Relaxed structures from a DFT study of Mn at the coincidence interface of Cu(111) with two sheets of graphene

They can include metastable forms and reference structures, such as a clean host or a free molecule. Learned potentials proposed many of the starting structures, and made any amorphous part.

A periodic cell (Cu107Mn, net moment 4.2 μB), relaxed in r2SCAN+rVV10:
108
Lattice="10.6787 0 0 0 10.6787 0 0 0 10.6787" pbc="T T T"
Cu 3.561 0 0
Mn 7.118 0 0
Cu 10.676 -0.001 0
Cu 1.779 1.779 0
Cu 5.317 1.801 0.001
Cu 8.919 1.801 0.001
Cu 0.008 3.568 0
Cu 3.55 3.568 0
Cu 7.119 3.556 0.001
Cu 1.779 5.339 0
Cu 5.339 5.339 0.001
Cu 8.898 5.339 0
Cu 0.008 7.11 0
Cu 3.55 7.11 0
Cu 7.118 7.122 0
Cu 1.779 8.899 0
Cu 5.317 8.877 0
Cu 8.92 8.877 -0.001
Cu 1.778 0 1.78
Cu 5.318 0 1.801
Cu 8.919 0 1.801
Cu 0.005 1.784 1.784
Cu 3.553 1.784 1.784
Cu 7.119 1.801 1.802
Cu 1.779 3.562 1.782
Cu 5.334 3.565 1.785
Cu 8.902 3.566 1.784
Cu 0.002 5.339 1.782
Cu 3.557 5.34 1.782
Cu 7.118 5.339 1.779
Cu 1.779 7.117 1.782
Cu 5.335 7.113 1.784
Cu 8.902 7.112 1.784
Cu 0.005 8.894 1.784
Cu 3.553 8.894 1.784
Cu 7.118 8.877 1.801
Cu 0.008 0 3.568
Cu 3.55 0 3.569
Cu 7.119 -0.001 3.557
Cu 1.779 1.782 3.562
Cu 5.335 1.784 3.566
Cu 8.902 1.784 3.565
Cu 0.001 3.562 3.562
Cu 3.556 3.562 3.562
Cu 7.119 3.569 3.568
Cu 1.779 5.34 3.561
Cu 5.337 5.339 3.562
Cu 8.901 5.339 3.562
Cu 0.001 7.117 3.562
Cu 3.557 7.117 3.562
Cu 7.118 7.11 3.568
Cu 1.78 8.896 3.562
Cu 5.335 8.894 3.566
Cu 8.902 8.894 3.565
Cu 1.779 0 5.339
Cu 5.339 0 5.34
Cu 8.898 0 5.339
Cu 0.001 1.782 5.339
Cu 3.557 1.782 5.34
Cu 7.119 1.78 5.339
Cu 1.779 3.561 5.339
Cu 5.337 3.562 5.34
Cu 8.901 3.562 5.34
Cu 0.001 5.34 5.339
Cu 3.557 5.339 5.34
Cu 7.118 5.339 5.339
Cu 1.78 7.117 5.34
Cu 5.336 7.117 5.339
Cu 8.9 7.117 5.339
Cu 0.002 8.896 5.339
Cu 3.557 8.896 5.34
Cu 7.118 8.899 5.34
Cu 0.009 0 7.11
Cu 3.55 0 7.111
Cu 7.118 0 7.122
Cu 1.779 1.782 7.117
Cu 5.335 1.784 7.113
Cu 8.902 1.784 7.113
Cu 0.001 3.562 7.117
Cu 3.557 3.561 7.117
Cu 7.119 3.568 7.11
Cu 1.779 5.339 7.117
Cu 5.336 5.339 7.117
Cu 8.9 5.339 7.117
Cu 0.002 7.117 7.117
Cu 3.557 7.116 7.117
Cu 7.118 7.109 7.111
Cu 1.78 8.897 7.117
Cu 5.335 8.894 7.114
Cu 8.903 8.894 7.113
Cu 1.78 0 8.899
Cu 5.318 0 8.878
Cu 8.919 0 8.878
Cu 0.005 1.784 8.895
Cu 3.553 1.784 8.895
Cu 7.119 1.801 8.878
Cu 1.78 3.561 8.897
Cu 5.335 3.566 8.895
Cu 8.902 3.565 8.894
Cu 0.002 5.339 8.897
Cu 3.557 5.339 8.897
Cu 7.119 5.339 8.9
Cu 1.779 7.117 8.897
Cu 5.335 7.112 8.895
Cu 8.903 7.113 8.894
Cu 0.005 8.895 8.894
Cu 3.553 8.894 8.895
Cu 7.118 8.877 8.877

A periodic cell (Cu108Mn, net moment 4.2 μB), relaxed in r2SCAN+rVV10:
109
Lattice="10.6787 0 0 0 10.6787 0 0 0 10.6787" pbc="T T T"
Cu 3.668 8.902 1.503
Cu 10.506 8.904 1.502
Cu 5.326 0.038 1.728
Cu 8.824 0.05 1.719
Cu 3.517 1.817 1.725
Cu 7.075 1.808 1.733
Cu 10.641 1.816 1.727
Cu 5.298 3.563 1.731
Cu 8.857 3.563 1.737
Cu 3.516 5.309 1.725
Cu 7.074 5.317 1.733
Cu 10.641 5.31 1.726
Cu 5.325 7.088 1.727
Cu 8.825 7.077 1.718
Cu 7.055 8.902 1.736
Cu 1.738 3.562 1.756
Cu 1.746 7.197 1.838
Cu 1.746 10.608 1.839
Cu 7.051 0.032 3.545
Cu 3.671 0.266 3.542
Cu 10.51 0.263 3.546
Cu 1.745 1.815 3.544
Cu 5.363 1.875 3.544
Cu 8.787 1.851 3.545
Cu 3.526 3.563 3.543
Cu 7.083 3.563 3.544
Cu 10.626 3.563 3.544
Cu 1.744 5.311 3.543
Cu 5.363 5.253 3.543
Cu 8.787 5.273 3.544
Cu 3.67 6.861 3.542
Cu 10.508 6.861 3.545
Cu 7.053 7.093 3.543
Cu 0.727 8.9 3.541
Cu 2.816 8.904 3.547
Cu 5.293 8.902 3.543
Mn 8.857 8.903 3.545
Cu 1.749 7.197 5.248
Cu 1.75 10.608 5.249
Cu 1.738 3.563 5.332
Cu 5.323 0.039 5.359
Cu 8.824 0.049 5.371
Cu 3.517 1.818 5.362
Cu 7.074 1.808 5.355
Cu 10.641 1.817 5.362
Cu 5.298 3.563 5.356
Cu 8.856 3.562 5.351
Cu 3.516 5.309 5.361
Cu 7.075 5.318 5.355
Cu 10.64 5.309 5.362
Cu 5.325 7.086 5.359
Cu 8.823 7.078 5.37
Cu 7.051 8.902 5.351
Cu 3.672 8.901 5.587
Cu 10.511 8.903 5.583
Cu 3.517 0.042 7.138
Cu 7.073 0.034 7.13
Cu 10.641 0.042 7.136
Cu 1.739 1.773 7.093
Cu 5.293 1.803 7.124
Cu 8.861 1.808 7.128
Cu 3.503 3.564 7.122
Cu 7.077 3.563 7.124
Cu 10.652 3.563 7.121
Cu 5.294 5.322 7.125
Cu 8.861 5.319 7.127
Cu 1.739 5.353 7.093
Cu 3.517 7.083 7.138
Cu 7.074 7.092 7.129
Cu 10.641 7.085 7.136
Cu 1.746 8.903 7.135
Cu 5.363 8.902 7.196
Cu 8.787 8.902 7.171
Cu 1.738 0.011 8.883
Cu 5.298 0.036 8.884
Cu 8.857 0.031 8.883
Cu 3.503 1.802 8.883
Cu 7.077 1.803 8.884
Cu 10.652 1.8 8.883
Cu 1.738 3.563 8.883
Cu 5.288 3.563 8.883
Cu 8.867 3.563 8.883
Cu 3.504 5.324 8.884
Cu 7.078 5.322 8.883
Cu 10.651 5.326 8.883
Cu 1.738 7.115 8.883
Cu 5.299 7.09 8.884
Cu 8.857 7.096 8.883
Cu 3.526 8.902 8.884
Cu 7.083 8.902 8.884
Cu 10.626 8.903 8.882
Cu 3.516 0.042 10.629
Cu 7.075 0.034 10.638
Cu 10.641 0.042 10.63
Cu 5.294 1.803 10.643
Cu 8.861 1.807 10.638
Cu 3.504 3.563 10.644
Cu 7.078 3.563 10.642
Cu 10.652 3.563 10.646
Cu 5.294 5.322 10.642
Cu 8.862 5.319 10.639
Cu 3.516 7.084 10.629
Cu 7.076 7.092 10.638
Cu 10.641 7.085 10.629
Cu 1.744 8.902 10.632
Cu 5.363 8.902 10.574
Cu 8.787 8.903 10.593
Cu 1.738 1.773 10.673
Cu 1.739 5.353 10.673

A periodic cell (C52Cu84), relaxed in r2SCAN+rVV10 with the first 38 atoms held:
136
Lattice="7.5521 4.3602 0 -7.5521 4.3602 0 0 0 22.0995" pbc="T T T"
C -0.976 0.973 15.995
C 1.734 1.643 15.992
C 3.09 1.979 15.993
C -0.589 2.314 15.988
C 0.766 2.649 15.987
C -2.913 2.985 15.992
C -1.558 3.321 15.987
C 3.478 3.32 15.992
C -5.236 3.655 15.992
C 4.833 3.656 15.995
C -3.881 3.991 15.993
C 1.154 3.991 15.981
C 2.509 4.326 15.987
C -6.204 4.662 15.993
C -1.17 4.662 15.981
C 0.186 4.997 15.978
C 5.22 4.997 15.995
C -3.494 5.333 15.992
C -2.138 5.669 15.987
C 2.897 5.668 15.988
C 4.252 6.003 15.995
C 0.573 6.339 15.981
C 1.929 6.674 15.987
C -1.75 7.01 15.988
C -0.395 7.345 15.987
C -0.008 8.687 15.992
Cu -1.072 1.363 19.25
Cu 1.446 1.365 19.251
Cu -4.851 3.545 19.251
Cu -2.331 3.542 19.253
Cu 0.188 3.544 19.256
Cu 2.705 3.546 19.253
Cu 5.22 3.543 19.25
Cu -3.59 5.722 19.251
Cu -1.074 5.722 19.256
Cu 1.443 5.726 19.256
Cu 3.961 5.725 19.25
Cu 0.183 7.905 19.253
Cu -2.327 2.093 1.232
Cu 0.191 2.094 1.233
Cu 2.709 2.093 1.233
Cu -6.103 4.274 1.233
Cu -3.586 4.273 1.233
Cu -1.068 4.273 1.234
Cu 1.45 4.274 1.234
Cu 3.967 4.273 1.232
Cu 6.484 4.274 1.232
Cu -2.326 6.453 1.233
Cu 0.191 6.454 1.234
Cu 2.708 6.454 1.233
Cu -1.069 1.366 3.286
Cu 1.449 1.367 3.286
Cu -4.845 3.546 3.286
Cu -2.328 3.546 3.286
Cu 0.19 3.546 3.287
Cu 2.708 3.546 3.286
Cu 5.225 3.546 3.286
Cu -3.586 5.726 3.286
Cu -1.069 5.726 3.287
Cu 1.448 5.726 3.287
Cu 3.966 5.726 3.286
Cu 0.19 7.907 3.286
Cu 0.189 0.639 5.339
Cu -3.588 2.819 5.339
Cu -1.069 2.819 5.34
Cu 1.448 2.819 5.34
Cu 3.965 2.819 5.339
Cu -4.846 4.999 5.34
Cu -2.328 4.999 5.34
Cu 0.189 4.999 5.341
Cu 2.706 4.999 5.339
Cu 5.224 4.999 5.338
Cu -1.07 7.179 5.34
Cu 1.447 7.18 5.34
Cu -2.324 2.096 7.385
Cu 0.195 2.096 7.387
Cu 2.712 2.095 7.387
Cu -6.099 4.276 7.387
Cu -3.582 4.275 7.387
Cu -1.064 4.275 7.388
Cu 1.453 4.276 7.388
Cu 3.97 4.275 7.384
Cu 6.488 4.276 7.384
Cu -2.323 6.455 7.386
Cu 0.194 6.456 7.388
Cu 2.711 6.456 7.386
Cu -1.066 1.371 9.416
Cu 1.453 1.37 9.421
Cu -4.843 3.548 9.421
Cu -2.326 3.548 9.42
Cu 0.194 3.549 9.422
Cu 2.713 3.547 9.419
Cu 5.231 3.548 9.416
Cu -3.581 5.727 9.421
Cu -1.064 5.729 9.421
Cu 1.452 5.728 9.421
Cu 3.969 5.727 9.416
Cu 0.195 7.911 9.419
C 0.413 1.293 12.686
C 1.768 1.629 12.681
C -1.91 1.964 12.693
C -0.555 2.3 12.688
C -4.234 2.636 12.686
C -2.879 2.971 12.688
C 2.155 2.971 12.682
C 3.511 3.307 12.689
C -5.203 3.642 12.68
C -0.168 3.641 12.68
C 1.187 3.977 12.681
C 6.222 3.977 12.694
C -2.492 4.312 12.682
C -1.136 4.648 12.68
C 3.898 4.648 12.694
C -4.816 4.983 12.68
C 5.254 4.983 12.698
C -3.46 5.319 12.681
C 1.575 5.319 12.681
C 2.93 5.654 12.688
C -0.749 5.989 12.68
C 0.606 6.325 12.68
C -3.073 6.66 12.687
C -1.718 6.996 12.688
C 0.994 7.666 12.682
C 0.025 8.672 12.688
Cu 0.186 0.638 21.284
Cu -3.592 2.817 21.284
Cu -1.073 2.816 21.286
Cu 1.445 2.817 21.286
Cu 3.962 2.816 21.285
Cu -4.849 4.997 21.285
Cu -2.333 4.996 21.286
Cu 0.185 4.997 21.289
Cu 2.703 4.997 21.286
Cu 5.22 4.997 21.283
Cu -1.073 7.178 21.286
Cu 1.444 7.178 21.286

A periodic cell (C52Cu83Mn, net moment 4.2 μB), relaxed in r2SCAN+rVV10 with the first 38 atoms held:
136
Lattice="7.5521 4.3602 0 -7.5521 4.3602 0 0 0 22.0995" pbc="T T T"
C -0.976 0.972 15.995
C 1.734 1.643 15.992
C 3.09 1.979 15.993
C -0.589 2.314 15.988
C 0.766 2.649 15.987
C -2.912 2.985 15.992
C -1.557 3.321 15.987
C 3.477 3.32 15.992
C -5.236 3.655 15.992
C 4.833 3.656 15.995
C -3.881 3.991 15.993
C 1.154 3.991 15.98
C 2.509 4.326 15.987
C -6.204 4.662 15.993
C -1.17 4.662 15.98
C 0.186 4.997 15.978
C 5.22 4.997 15.995
C -3.493 5.333 15.992
C -2.138 5.668 15.987
C 2.897 5.668 15.988
C 4.252 6.003 15.995
C 0.573 6.339 15.98
C 1.929 6.674 15.987
C -1.75 7.01 15.988
C -0.395 7.345 15.987
C -0.008 8.686 15.992
Cu -1.072 1.363 19.25
Cu 5.219 3.543 19.25
Cu 3.962 5.725 19.25
Cu 1.446 1.365 19.251
Cu -4.851 3.544 19.251
Cu -2.331 3.541 19.253
Cu 0.188 3.544 19.256
Cu 2.705 3.545 19.253
Cu -3.59 5.722 19.251
Cu -1.074 5.722 19.256
Cu 1.443 5.726 19.256
Cu 0.183 7.905 19.253
Cu -2.329 2.094 1.229
Cu 0.191 2.094 1.231
Cu 2.709 2.093 1.231
Cu -6.103 4.274 1.23
Cu -3.586 4.273 1.231
Cu -1.068 4.273 1.233
Cu 1.45 4.271 1.231
Cu 3.967 4.273 1.232
Cu 6.484 4.274 1.231
Cu -2.324 6.455 1.23
Cu 0.191 6.454 1.233
Cu 2.708 6.453 1.231
Cu -1.073 1.37 3.278
Cu 1.45 1.367 3.283
Cu -4.844 3.547 3.283
Cu -2.329 3.548 3.287
Cu 0.192 3.544 3.287
Cu 2.71 3.544 3.287
Cu 5.228 3.548 3.286
Cu -3.579 5.73 3.278
Cu -1.065 5.728 3.287
Cu 1.45 5.721 3.279
Cu 3.965 5.728 3.286
Cu 0.191 7.907 3.282
Cu 0.18 0.644 5.328
Cu -3.592 2.822 5.344
Cu -1.074 2.82 5.338
Cu 1.449 2.813 5.345
Cu 3.972 2.82 5.338
Cu -4.835 5.005 5.329
Cu -2.323 5.002 5.338
Cu 0.191 4.993 5.339
Cu 2.705 4.994 5.338
Cu 5.22 5.003 5.337
Cu -1.064 7.182 5.344
Cu 1.448 7.168 5.329
Cu -2.321 2.094 7.388
Cu 0.187 2.118 7.395
Cu 2.724 2.117 7.396
Mn -6.098 4.276 7.44
Cu -3.557 4.273 7.396
Cu -1.063 4.275 7.388
Cu 1.454 4.278 7.392
Cu 3.971 4.275 7.384
Cu 6.465 4.272 7.393
Cu 0.18 6.436 7.397
Cu 2.726 6.437 7.395
Cu -2.324 6.453 7.391
Cu -1.056 1.366 9.421
Cu -2.314 3.542 9.428
Cu 5.223 3.541 9.426
Cu 0.196 3.561 9.431
Cu 2.714 3.559 9.429
Cu -3.586 5.723 9.428
Cu -1.074 5.723 9.432
Cu 1.454 5.735 9.427
Cu 3.981 5.722 9.425
Cu 1.455 1.388 9.492
Cu -4.826 3.539 9.491
Cu 0.181 7.902 9.489
C 0.308 1.303 12.694
C 1.663 1.639 12.687
C -2.016 1.974 12.705
C -0.66 2.309 12.699
C -4.339 2.645 12.696
C -2.983 2.981 12.7
C 2.051 2.981 12.69
C 3.406 3.316 12.697
C -5.308 3.651 12.691
C -0.273 3.651 12.692
C 1.082 3.987 12.691
C 6.117 3.986 12.704
C -2.596 4.322 12.695
C 7.472 4.321 12.697
C -1.241 4.657 12.694
C 3.793 4.658 12.703
C -4.92 4.993 12.69
C 5.149 4.993 12.708
C -3.565 5.328 12.692
C 1.47 5.328 12.691
C 2.825 5.664 12.698
C -0.854 5.999 12.693
C 0.501 6.334 12.692
C -3.178 6.67 12.697
C -1.823 7.005 12.7
C 0.889 7.676 12.692
Cu 0.186 0.638 21.284
Cu -3.592 2.817 21.283
Cu -1.073 2.817 21.285
Cu 1.446 2.816 21.285
Cu 3.962 2.816 21.284
Cu -4.849 4.997 21.284
Cu -2.332 4.996 21.286
Cu 0.186 4.997 21.288
Cu 2.704 4.997 21.285
Cu 5.221 4.997 21.283
Cu -1.073 7.178 21.284
Cu 1.444 7.178 21.286

A periodic cell (C52Cu83Mn, net moment 4.2 μB), relaxed in r2SCAN+rVV10 with the first 38 atoms held:
136
Lattice="7.5521 4.3602 0 -7.5521 4.3602 0 0 0 22.0995" pbc="T T T"
C -0.976 0.972 15.995
C 1.734 1.643 15.992
C 3.09 1.979 15.993
C -0.589 2.314 15.988
C 0.766 2.649 15.987
C -2.912 2.985 15.992
C -1.557 3.321 15.987
C 3.477 3.32 15.992
C -5.236 3.655 15.992
C 4.833 3.656 15.995
C -3.881 3.991 15.993
C 1.154 3.991 15.98
C 2.509 4.326 15.987
C -6.204 4.662 15.993
C -1.17 4.662 15.98
C 0.186 4.997 15.978
C 5.22 4.997 15.995
C -3.493 5.333 15.992
C -2.138 5.668 15.987
C 2.897 5.668 15.988
C 4.252 6.003 15.995
C 0.573 6.339 15.98
C 1.929 6.674 15.987
C -1.75 7.01 15.988
C -0.395 7.345 15.987
C -0.008 8.686 15.992
Cu -1.072 1.363 19.25
Cu 5.219 3.543 19.25
Cu 3.962 5.725 19.25
Cu 1.446 1.365 19.251
Cu -4.851 3.544 19.251
Cu -2.331 3.541 19.253
Cu 0.188 3.544 19.256
Cu 2.705 3.545 19.253
Cu -3.59 5.722 19.251
Cu -1.074 5.722 19.256
Cu 1.443 5.726 19.256
Cu 0.183 7.905 19.253
Cu -2.328 2.094 1.231
Cu 0.19 2.094 1.232
Cu 2.705 2.095 1.23
Cu -6.104 4.274 1.233
Cu -3.587 4.274 1.232
Cu -1.069 4.274 1.231
Cu 1.449 4.274 1.232
Cu 3.966 4.274 1.232
Cu 6.483 4.272 1.229
Cu -2.328 6.454 1.232
Cu 0.19 6.454 1.232
Cu 2.71 6.456 1.23
Cu -1.068 1.362 3.278
Cu 1.447 1.369 3.287
Cu -4.843 3.549 3.287
Cu -2.327 3.548 3.282
Cu 0.19 3.548 3.283
Cu 2.705 3.55 3.287
Cu 5.225 3.545 3.286
Cu -3.591 5.731 3.279
Cu -1.069 5.727 3.284
Cu 1.454 5.731 3.279
Cu 3.968 5.729 3.286
Cu 0.19 7.905 3.287
Cu 0.187 0.636 5.338
Cu -3.584 2.823 5.344
Cu -1.071 2.81 5.329
Cu 1.442 2.824 5.345
Cu 3.959 2.821 5.338
Cu -4.851 5.004 5.338
Cu -2.339 5.005 5.329
Cu 0.198 5.006 5.33
Cu 2.71 5.004 5.338
Cu 5.224 4.995 5.337
Cu -1.07 7.174 5.345
Cu 1.452 7.183 5.338
Cu -2.34 2.078 7.393
Cu 0.208 2.079 7.396
Cu 2.713 2.095 7.391
Cu -6.1 4.278 7.387
Cu -3.608 4.273 7.396
Mn -1.065 4.277 7.442
Cu 1.476 4.275 7.397
Cu 3.969 4.277 7.384
Cu 6.487 4.28 7.389
Cu -2.334 6.478 7.396
Cu 0.203 6.48 7.398
Cu 2.707 6.456 7.39
Cu -1.066 1.382 9.422
Cu 1.463 1.367 9.431
Cu -4.854 3.543 9.431
Cu 2.723 3.542 9.429
Cu 5.231 3.563 9.426
Cu -3.575 5.725 9.427
Cu 1.445 5.726 9.428
Cu 3.957 5.724 9.425
Cu 0.193 7.926 9.43
Cu -2.344 3.541 9.489
Cu 0.209 3.543 9.492
Cu -1.064 5.749 9.493
C 0.317 1.242 12.697
C 1.672 1.578 12.692
C -2.007 1.913 12.705
C -0.652 2.248 12.7
C -4.331 2.584 12.698
C -2.975 2.92 12.699
C 2.059 2.919 12.693
C 3.414 3.255 12.698
C -5.299 3.59 12.693
C -0.264 3.59 12.692
C 1.091 3.926 12.691
C 6.125 3.925 12.702
C -2.588 4.261 12.693
C -1.233 4.596 12.692
C 3.802 4.597 12.704
C -4.912 4.932 12.692
C 5.157 4.932 12.708
C -3.557 5.268 12.691
C 1.479 5.268 12.691
C 2.834 5.603 12.7
C -0.846 5.938 12.688
C 0.51 6.274 12.689
C -3.17 6.609 12.695
C -1.814 6.944 12.695
C 0.897 7.615 12.692
C -0.071 8.621 12.698
Cu 0.186 0.638 21.284
Cu -3.591 2.818 21.283
Cu -1.074 2.817 21.285
Cu 1.444 2.818 21.285
Cu 3.962 2.817 21.285
Cu -4.849 4.997 21.285
Cu -2.333 4.996 21.286
Cu 0.185 4.997 21.288
Cu 2.703 4.998 21.285
Cu 5.22 4.998 21.283
Cu -1.074 7.177 21.285
Cu 1.443 7.178 21.286

A periodic cell (C52Cu83Mn, net moment 4.2 μB), relaxed in r2SCAN+rVV10 with the first 38 atoms held:
136
Lattice="7.5521 4.3602 0 -7.5521 4.3602 0 0 0 22.0995" pbc="T T T"
C -0.976 0.972 15.995
C 1.734 1.643 15.992
C 3.09 1.979 15.993
C -0.589 2.314 15.988
C 0.766 2.649 15.987
C -2.912 2.985 15.992
C -1.557 3.321 15.987
C 3.477 3.32 15.992
C -5.236 3.655 15.992
C 4.833 3.656 15.995
C -3.881 3.991 15.993
C 1.154 3.991 15.98
C 2.509 4.326 15.987
C -6.204 4.662 15.993
C -1.17 4.662 15.98
C 0.186 4.997 15.978
C 5.22 4.997 15.995
C -3.493 5.333 15.992
C -2.138 5.668 15.987
C 2.897 5.668 15.988
C 4.252 6.003 15.995
C 0.573 6.339 15.98
C 1.929 6.674 15.987
C -1.75 7.01 15.988
C -0.395 7.345 15.987
C -0.008 8.686 15.992
Cu -1.072 1.363 19.25
Cu 5.219 3.543 19.25
Cu 3.962 5.725 19.25
Cu 1.446 1.365 19.251
Cu -4.851 3.544 19.251
Cu -2.331 3.541 19.253
Cu 0.188 3.544 19.256
Cu 2.705 3.545 19.253
Cu -3.59 5.722 19.251
Cu -1.074 5.722 19.256
Cu 1.443 5.726 19.256
Cu 0.183 7.905 19.253
Cu -2.328 2.092 1.231
Cu 0.19 2.092 1.233
Cu 2.708 2.089 1.23
Cu -6.104 4.273 1.232
Cu -3.586 4.272 1.232
Cu -1.066 4.273 1.231
Cu 1.449 4.272 1.233
Cu 3.966 4.271 1.231
Cu 6.481 4.274 1.229
Cu -2.327 6.452 1.233
Cu 0.19 6.453 1.233
Cu 2.707 6.452 1.23
Cu -1.071 1.367 3.286
Cu 1.449 1.363 3.287
Cu -4.845 3.545 3.283
Cu -2.322 3.548 3.279
Cu 0.193 3.546 3.287
Cu 2.708 3.539 3.279
Cu 5.223 3.546 3.287
Cu -3.585 5.722 3.287
Cu -1.067 5.726 3.287
Cu 1.449 5.725 3.283
Cu 3.966 5.725 3.282
Cu 0.184 7.909 3.279
Cu 0.183 0.638 5.338
Cu -3.578 2.823 5.329
Cu -1.066 2.821 5.338
Cu 1.449 2.811 5.339
Cu 3.963 2.811 5.338
Cu -4.846 4.991 5.345
Cu -2.324 4.998 5.339
Cu 0.193 5 5.346
Cu 2.705 4.986 5.329
Cu 5.218 5 5.343
Cu -1.075 7.18 5.338
Cu 1.436 7.182 5.329
Cu -2.3 2.091 7.394
Cu 0.194 2.093 7.386
Cu 2.711 2.095 7.392
Cu -6.11 4.295 7.396
Cu -3.573 4.295 7.397
Cu -1.068 4.271 7.392
Cu 1.437 4.253 7.397
Cu 3.983 4.253 7.394
Cu 6.489 4.271 7.389
Cu 0.168 6.449 7.397
Cu -2.324 6.452 7.387
Mn 2.709 6.453 7.44
Cu -1.055 1.36 9.425
Cu 1.453 1.379 9.431
Cu -2.333 3.541 9.426
Cu 0.181 3.541 9.431
Cu 5.241 3.539 9.426
Cu 2.712 3.552 9.426
Cu -3.582 5.736 9.432
Cu -1.075 5.718 9.432
Cu 0.202 7.903 9.425
Cu -4.843 3.563 9.492
Cu 1.437 5.715 9.492
Cu 3.985 5.714 9.485
C -0.062 0.053 12.7
C 0.326 1.395 12.699
C 1.681 1.73 12.691
C -1.997 2.066 12.708
C -0.642 2.401 12.703
C -4.321 2.737 12.699
C -2.965 3.072 12.703
C 2.069 3.072 12.692
C 3.424 3.408 12.696
C -5.289 3.743 12.691
C -0.255 3.743 12.694
C 1.1 4.078 12.69
C 6.135 4.078 12.705
C -2.578 4.414 12.697
C -1.223 4.749 12.694
C 3.812 4.75 12.703
C -4.902 5.085 12.691
C 5.167 5.085 12.709
C -3.547 5.42 12.692
C 1.488 5.42 12.689
C 2.844 5.756 12.699
C -0.836 6.091 12.692
C 0.519 6.426 12.69
C -3.16 6.762 12.696
C -1.805 7.097 12.699
C 0.906 7.768 12.692
Cu 0.186 0.637 21.284
Cu -3.592 2.816 21.284
Cu -1.074 2.816 21.285
Cu 1.445 2.817 21.286
Cu 3.962 2.816 21.285
Cu -4.849 4.995 21.284
Cu -2.333 4.995 21.286
Cu 0.186 4.997 21.287
Cu 2.703 4.997 21.285
Cu 5.219 4.997 21.282
Cu -1.074 7.177 21.286
Cu 1.443 7.178 21.286

A periodic cell (C52Cu83Mn, net moment 4.2 μB), relaxed in r2SCAN+rVV10 with the first 38 atoms held:
136
Lattice="7.5521 4.3602 0 -7.5521 4.3602 0 0 0 22.0995" pbc="T T T"
C -0.976 0.972 15.995
C 1.734 1.643 15.992
C 3.09 1.979 15.993
C -0.589 2.314 15.988
C 0.766 2.649 15.987
C -2.912 2.985 15.992
C -1.557 3.321 15.987
C 3.477 3.32 15.992
C -5.236 3.655 15.992
C 4.833 3.656 15.995
C -3.881 3.991 15.993
C 1.154 3.991 15.98
C 2.509 4.326 15.987
C -6.204 4.662 15.993
C -1.17 4.662 15.98
C 0.186 4.997 15.978
C 5.22 4.997 15.995
C -3.493 5.333 15.992
C -2.138 5.668 15.987
C 2.897 5.668 15.988
C 4.252 6.003 15.995
C 0.573 6.339 15.98
C 1.929 6.674 15.987
C -1.75 7.01 15.988
C -0.395 7.345 15.987
C -0.008 8.686 15.992
Cu -1.072 1.363 19.25
Cu 5.219 3.543 19.25
Cu 3.962 5.725 19.25
Cu 1.446 1.365 19.251
Cu -4.851 3.544 19.251
Cu -2.331 3.541 19.253
Cu 0.188 3.544 19.256
Cu 2.705 3.545 19.253
Cu -3.59 5.722 19.251
Cu -1.074 5.722 19.256
Cu 1.443 5.726 19.256
Cu 0.183 7.905 19.253
Cu -2.327 2.093 1.23
Cu 0.192 2.094 1.231
Cu 2.712 2.095 1.23
Cu -6.103 4.274 1.231
Cu -3.585 4.273 1.232
Cu -1.068 4.27 1.23
Cu 1.45 4.274 1.233
Cu 3.967 4.274 1.231
Cu 6.485 4.274 1.229
Cu -2.326 6.453 1.232
Cu 0.191 6.454 1.232
Cu 2.706 6.455 1.23
Cu -1.067 1.367 3.282
Cu 1.456 1.37 3.278
Cu -4.846 3.549 3.287
Cu -2.326 3.544 3.287
Cu 0.192 3.544 3.287
Cu 2.712 3.549 3.286
Cu 5.227 3.547 3.281
Cu -3.582 5.728 3.286
Cu -1.067 5.721 3.279
Cu 1.448 5.729 3.287
Cu 3.962 5.731 3.278
Cu 0.191 7.908 3.283
Cu 0.201 0.646 5.328
Cu -3.591 2.821 5.337
Cu -1.068 2.814 5.344
Cu 1.455 2.822 5.338
Cu 3.972 2.822 5.343
Cu -4.84 5.004 5.338
Cu -2.326 4.993 5.338
Cu 0.189 4.995 5.339
Cu 2.703 5.004 5.338
Cu 5.215 5.005 5.326
Cu -1.069 7.168 5.328
Cu 1.443 7.183 5.345
Cu -2.331 2.118 7.393
Cu 0.207 2.119 7.396
Cu 2.712 2.095 7.391
Cu -6.073 4.275 7.396
Cu -3.581 4.276 7.387
Cu -1.063 4.278 7.392
Cu 1.455 4.276 7.388
Cu 3.948 4.272 7.393
Mn 6.49 4.277 7.437
Cu -2.336 6.436 7.395
Cu 0.21 6.437 7.397
Cu 2.714 6.455 7.391
Cu 1.449 1.368 9.428
Cu -4.83 3.543 9.431
Cu 2.705 3.541 9.43
Cu -2.323 3.561 9.428
Cu 0.195 3.563 9.431
Cu -3.59 5.723 9.431
Cu -1.062 5.738 9.427
Cu 1.465 5.724 9.431
Cu 3.978 5.724 9.421
Cu -1.063 1.391 9.485
Cu 5.218 3.54 9.484
Cu 0.213 7.904 9.489
C 0.364 1.316 12.697
C 1.719 1.652 12.691
C -1.96 1.987 12.705
C -0.604 2.323 12.698
C -4.283 2.659 12.697
C -2.928 2.994 12.699
C 2.107 2.994 12.693
C 3.462 3.329 12.701
C -5.251 3.664 12.691
C -0.217 3.664 12.691
C 1.138 4 12.691
C 6.173 3.999 12.709
C -2.541 4.335 12.693
C -1.185 4.671 12.691
C 3.849 4.671 12.707
C -4.864 5.006 12.691
C 5.205 5.006 12.713
C -3.509 5.342 12.692
C 1.526 5.342 12.691
C 2.881 5.677 12.699
C -0.798 6.012 12.692
C 0.557 6.347 12.69
C -3.122 6.683 12.698
C -1.767 7.018 12.702
C 0.945 7.689 12.691
C -0.024 8.695 12.701
Cu 0.186 0.638 21.284
Cu -3.591 2.817 21.284
Cu -1.073 2.816 21.284
Cu 1.446 2.817 21.286
Cu 3.963 2.817 21.283
Cu -4.849 4.997 21.284
Cu -2.332 4.997 21.286
Cu 0.186 4.997 21.288
Cu 2.704 4.997 21.285
Cu 5.221 4.997 21.282
Cu -1.073 7.178 21.285
Cu 1.443 7.179 21.285
